Relaxed structures: F-43m ZnSe(110) on Pnma LaRhO3(001)

2 cells of ZnSe(110) on 1 of LaRhO3(001), with [001] along [100]; the film is strained by +1.4% and −1.3% in the plane and −0.2% along its normal. The learned potential PET-MAD placed the film on the substrate, for up to three pairs of terminations. DFT then relaxed up to 6 Å on each side of the interface, with the rest of the substrate held and the rest of the film rigid, and the same atoms of each slab alone.

The strained slab of F-43m ZnSe(110) alone (20 Se and 20 Zn atoms), relaxed in r2SCAN+rVV10:
40
Lattice="5.7208 0 0 0 7.8813 0 0 0 32" pbc="T T F"
Se 1.113 3.916 6.896
Se 1.113 7.856 6.894
Zn 5.687 1.946 7.536
Zn 5.689 5.887 7.537
Zn 2.402 3.916 8.955
Zn 2.402 7.855 8.954
Se 3.849 1.943 9.059
Se 3.849 5.884 9.06
Se 1.011 3.911 11.008
Se 1.012 7.851 11.007
Zn 5.286 1.941 11.05
Zn 5.286 5.882 11.051
Se 3.853 1.935 13.015
Zn 2.411 3.906 13.015
Se 3.853 5.876 13.015
Zn 2.411 7.847 13.015
Zn 5.271 1.936 15.006
Se 0.993 3.906 15.006
Zn 5.271 5.876 15.006
Se 0.993 7.846 15.006
Se 3.853 1.935 16.997
Zn 2.411 3.906 16.997
Se 3.853 5.876 16.997
Zn 2.411 7.847 16.997
Zn 5.271 1.936 18.988
Se 0.993 3.906 18.987
Zn 5.271 5.876 18.988
Se 0.993 7.846 18.987
Se 3.869 1.941 20.994
Zn 2.423 3.912 20.951
Se 3.869 5.881 20.994
Zn 2.423 7.852 20.951
Se 0.985 3.914 22.942
Se 0.985 7.855 22.942
Zn 5.259 1.945 23.047
Zn 5.259 5.885 23.047
Zn 2.824 3.915 24.464
Zn 2.824 7.856 24.464
Se 3.97 1.944 25.106
Se 3.97 5.885 25.106
